Relaxed structures from a DFT study of Cu (Fm-3m); under a constant hydrostatic pressure of 8 GPa, in tension along [111]

They can include metastable forms, forms that only their symmetry keeps from distorting, and reference structures, such as a clean host or a free molecule. Many lattices were held, and may come from another functional.

The crystal (Cu), relaxed in r2SCAN with its tensile strain held at 1% and its other strains free, under a hydrostatic pressure of 8 GPa:
{"group": "R-3m", "cell": {"a": 2.484, "c": 6.16}, "sites": [["Cu", "3a", 0, 0, 0]]}

The crystal (Cu), relaxed in r2SCAN with its tensile strain held at 2.5% and its other strains free, under a hydrostatic pressure of 8 GPa:
{"group": "R-3m", "cell": {"a": 2.475, "c": 6.252}, "sites": [["Cu", "3a", 0, 0, 0]]}

The crystal (Cu), relaxed in r2SCAN with its tensile strain held at 5% and its other strains free, under a hydrostatic pressure of 8 GPa:
{"group": "R-3m", "cell": {"a": 2.462, "c": 6.404}, "sites": [["Cu", "3a", 0, 0, 0]]}

The crystal (Cu), relaxed in r2SCAN with its tensile strain held at 7.5% and its other strains free, under a hydrostatic pressure of 8 GPa:
{"group": "R-3m", "cell": {"a": 2.451, "c": 6.557}, "sites": [["Cu", "3a", 0, 0, 0]]}

The crystal (Cu), relaxed in r2SCAN with its tensile strain held at 10% and its other strains free, under a hydrostatic pressure of 8 GPa:
{"group": "R-3m", "cell": {"a": 2.442, "c": 6.709}, "sites": [["Cu", "3a", 0, 0, 0]]}

The crystal (Cu), relaxed in r2SCAN with its tensile strain held at 12.5% and its other strains free, under a hydrostatic pressure of 8 GPa:
{"group": "R-3m", "cell": {"a": 2.433, "c": 6.862}, "sites": [["Cu", "3a", 0, 0, 0]]}

The crystal (Cu), relaxed in r2SCAN with its tensile strain held at 15% and its other strains free, under a hydrostatic pressure of 8 GPa:
{"group": "R-3m", "cell": {"a": 2.426, "c": 7.014}, "sites": [["Cu", "3a", 0, 0, 0]]}

The crystal (Cu), relaxed in r2SCAN with its tensile strain held at 17.5% and its other strains free, under a hydrostatic pressure of 8 GPa:
{"group": "R-3m", "cell": {"a": 2.42, "c": 7.167}, "sites": [["Cu", "3a", 0, 0, 0]]}

The crystal (Cu), relaxed in r2SCAN with its tensile strain held at 20% and its other strains free, under a hydrostatic pressure of 8 GPa:
{"group": "R-3m", "cell": {"a": 2.414, "c": 7.319}, "sites": [["Cu", "3a", 0, 0, 0]]}

The crystal (Cu), relaxed in r2SCAN with its tensile strain held at 22.5% and its other strains free, under a hydrostatic pressure of 8 GPa:
{"group": "R-3m", "cell": {"a": 2.41, "c": 7.472}, "sites": [["Cu", "3a", 0, 0, 0]]}

The crystal (Cu), relaxed in r2SCAN with its tensile strain held at 27.5% and its other strains free, under a hydrostatic pressure of 8 GPa:
{"group": "R-3m", "cell": {"a": 2.4, "c": 7.776}, "sites": [["Cu", "3a", 0, 0, 0]]}

The crystal (Cu), relaxed in r2SCAN with its tensile strain held at 30% and its other strains free, under a hydrostatic pressure of 8 GPa:
{"group": "R-3m", "cell": {"a": 2.395, "c": 7.929}, "sites": [["Cu", "3a", 0, 0, 0]]}

The crystal (Cu), relaxed in r2SCAN with its tensile strain held at 25% and its other strains free, under a hydrostatic pressure of 8 GPa:
{"group": "R-3m", "cell": {"a": 2.404, "c": 7.624}, "sites": [["Cu", "3a", 0, 0, 0]]}

The crystal (Cu), relaxed in PBEsol with its tensile strain held at 1% and its other strains free, under a hydrostatic pressure of 8 GPa:
{"group": "R-3m", "cell": {"a": 2.477, "c": 6.145}, "sites": [["Cu", "3a", 0, 0, 0]]}

The crystal (Cu), relaxed in PBEsol with its tensile strain held at 2.5% and its other strains free, under a hydrostatic pressure of 8 GPa:
{"group": "R-3m", "cell": {"a": 2.468, "c": 6.236}, "sites": [["Cu", "3a", 0, 0, 0]]}

The crystal (Cu), relaxed in PBEsol with its tensile strain held at 5% and its other strains free, under a hydrostatic pressure of 8 GPa:
{"group": "R-3m", "cell": {"a": 2.455, "c": 6.388}, "sites": [["Cu", "3a", 0, 0, 0]]}

The crystal (Cu), relaxed in PBEsol with its tensile strain held at 7.5% and its other strains free, under a hydrostatic pressure of 8 GPa:
{"group": "R-3m", "cell": {"a": 2.445, "c": 6.54}, "sites": [["Cu", "3a", 0, 0, 0]]}

The crystal (Cu), relaxed in PBEsol with its tensile strain held at 10% and its other strains free, under a hydrostatic pressure of 8 GPa:
{"group": "R-3m", "cell": {"a": 2.435, "c": 6.692}, "sites": [["Cu", "3a", 0, 0, 0]]}

The crystal (Cu), relaxed in PBEsol with its tensile strain held at 12.5% and its other strains free, under a hydrostatic pressure of 8 GPa:
{"group": "R-3m", "cell": {"a": 2.427, "c": 6.844}, "sites": [["Cu", "3a", 0, 0, 0]]}

The crystal (Cu), relaxed in PBEsol with its tensile strain held at 15% and its other strains free, under a hydrostatic pressure of 8 GPa:
{"group": "R-3m", "cell": {"a": 2.42, "c": 6.996}, "sites": [["Cu", "3a", 0, 0, 0]]}

The crystal (Cu), relaxed in PBEsol with its tensile strain held at 17.5% and its other strains free, under a hydrostatic pressure of 8 GPa:
{"group": "R-3m", "cell": {"a": 2.413, "c": 7.148}, "sites": [["Cu", "3a", 0, 0, 0]]}

The crystal (Cu), relaxed in PBEsol with its tensile strain held at 20% and its other strains free, under a hydrostatic pressure of 8 GPa:
{"group": "R-3m", "cell": {"a": 2.408, "c": 7.3}, "sites": [["Cu", "3a", 0, 0, 0]]}

The crystal (Cu), relaxed in PBEsol with its tensile strain held at 22.5% and its other strains free, under a hydrostatic pressure of 8 GPa:
{"group": "R-3m", "cell": {"a": 2.402, "c": 7.453}, "sites": [["Cu", "3a", 0, 0, 0]]}

The crystal (Cu), relaxed in PBEsol with its tensile strain held at 27.5% and its other strains free, under a hydrostatic pressure of 8 GPa:
{"group": "R-3m", "cell": {"a": 2.393, "c": 7.757}, "sites": [["Cu", "3a", 0, 0, 0]]}

The crystal (Cu), relaxed in PBEsol with its tensile strain held at 30% and its other strains free, under a hydrostatic pressure of 8 GPa:
{"group": "R-3m", "cell": {"a": 2.389, "c": 7.909}, "sites": [["Cu", "3a", 0, 0, 0]]}

The crystal (Cu), relaxed in PBEsol with its tensile strain held at 32.5% and its other strains free, under a hydrostatic pressure of 8 GPa:
{"group": "R-3m", "cell": {"a": 2.384, "c": 8.061}, "sites": [["Cu", "3a", 0, 0, 0]]}

The crystal (Cu), relaxed in PBEsol with its tensile strain held at 25% and its other strains free, under a hydrostatic pressure of 8 GPa:
{"group": "R-3m", "cell": {"a": 2.398, "c": 7.605}, "sites": [["Cu", "3a", 0, 0, 0]]}

The crystal (Cu), relaxed in RPBE with its tensile strain held at 1% and its other strains free, under a hydrostatic pressure of 8 GPa:
{"group": "R-3m", "cell": {"a": 2.542, "c": 6.306}, "sites": [["Cu", "3a", 0, 0, 0]]}

The crystal (Cu), relaxed in RPBE with its tensile strain held at 2.5% and its other strains free, under a hydrostatic pressure of 8 GPa:
{"group": "R-3m", "cell": {"a": 2.533, "c": 6.4}, "sites": [["Cu", "3a", 0, 0, 0]]}

The crystal (Cu), relaxed in RPBE with its tensile strain held at 5% and its other strains free, under a hydrostatic pressure of 8 GPa:
{"group": "R-3m", "cell": {"a": 2.52, "c": 6.556}, "sites": [["Cu", "3a", 0, 0, 0]]}

The crystal (Cu), relaxed in RPBE with its tensile strain held at 7.5% and its other strains free, under a hydrostatic pressure of 8 GPa:
{"group": "R-3m", "cell": {"a": 2.51, "c": 6.712}, "sites": [["Cu", "3a", 0, 0, 0]]}

The crystal (Cu), relaxed in RPBE with its tensile strain held at 10% and its other strains free, under a hydrostatic pressure of 8 GPa:
{"group": "R-3m", "cell": {"a": 2.501, "c": 6.868}, "sites": [["Cu", "3a", 0, 0, 0]]}

The crystal (Cu), relaxed in RPBE with its tensile strain held at 12.5% and its other strains free, under a hydrostatic pressure of 8 GPa:
{"group": "R-3m", "cell": {"a": 2.492, "c": 7.024}, "sites": [["Cu", "3a", 0, 0, 0]]}

The crystal (Cu), relaxed in RPBE with its tensile strain held at 15% and its other strains free, under a hydrostatic pressure of 8 GPa:
{"group": "R-3m", "cell": {"a": 2.485, "c": 7.18}, "sites": [["Cu", "3a", 0, 0, 0]]}

The crystal (Cu), relaxed in RPBE with its tensile strain held at 17.5% and its other strains free, under a hydrostatic pressure of 8 GPa:
{"group": "R-3m", "cell": {"a": 2.479, "c": 7.336}, "sites": [["Cu", "3a", 0, 0, 0]]}

The crystal (Cu), relaxed in RPBE with its tensile strain held at 20% and its other strains free, under a hydrostatic pressure of 8 GPa:
{"group": "R-3m", "cell": {"a": 2.473, "c": 7.492}, "sites": [["Cu", "3a", 0, 0, 0]]}

The crystal (Cu), relaxed in RPBE with its tensile strain held at 22.5% and its other strains free, under a hydrostatic pressure of 8 GPa:
{"group": "R-3m", "cell": {"a": 2.468, "c": 7.648}, "sites": [["Cu", "3a", 0, 0, 0]]}

The crystal (Cu), relaxed in RPBE with its tensile strain held at 27.5% and its other strains free, under a hydrostatic pressure of 8 GPa:
{"group": "R-3m", "cell": {"a": 2.458, "c": 7.961}, "sites": [["Cu", "3a", 0, 0, 0]]}

The crystal (Cu), relaxed in RPBE with its tensile strain held at 30% and its other strains free, under a hydrostatic pressure of 8 GPa:
{"group": "R-3m", "cell": {"a": 2.454, "c": 8.117}, "sites": [["Cu", "3a", 0, 0, 0]]}

The crystal (Cu), relaxed in RPBE with its tensile strain held at 25% and its other strains free, under a hydrostatic pressure of 8 GPa:
{"group": "R-3m", "cell": {"a": 2.463, "c": 7.805}, "sites": [["Cu", "3a", 0, 0, 0]]}
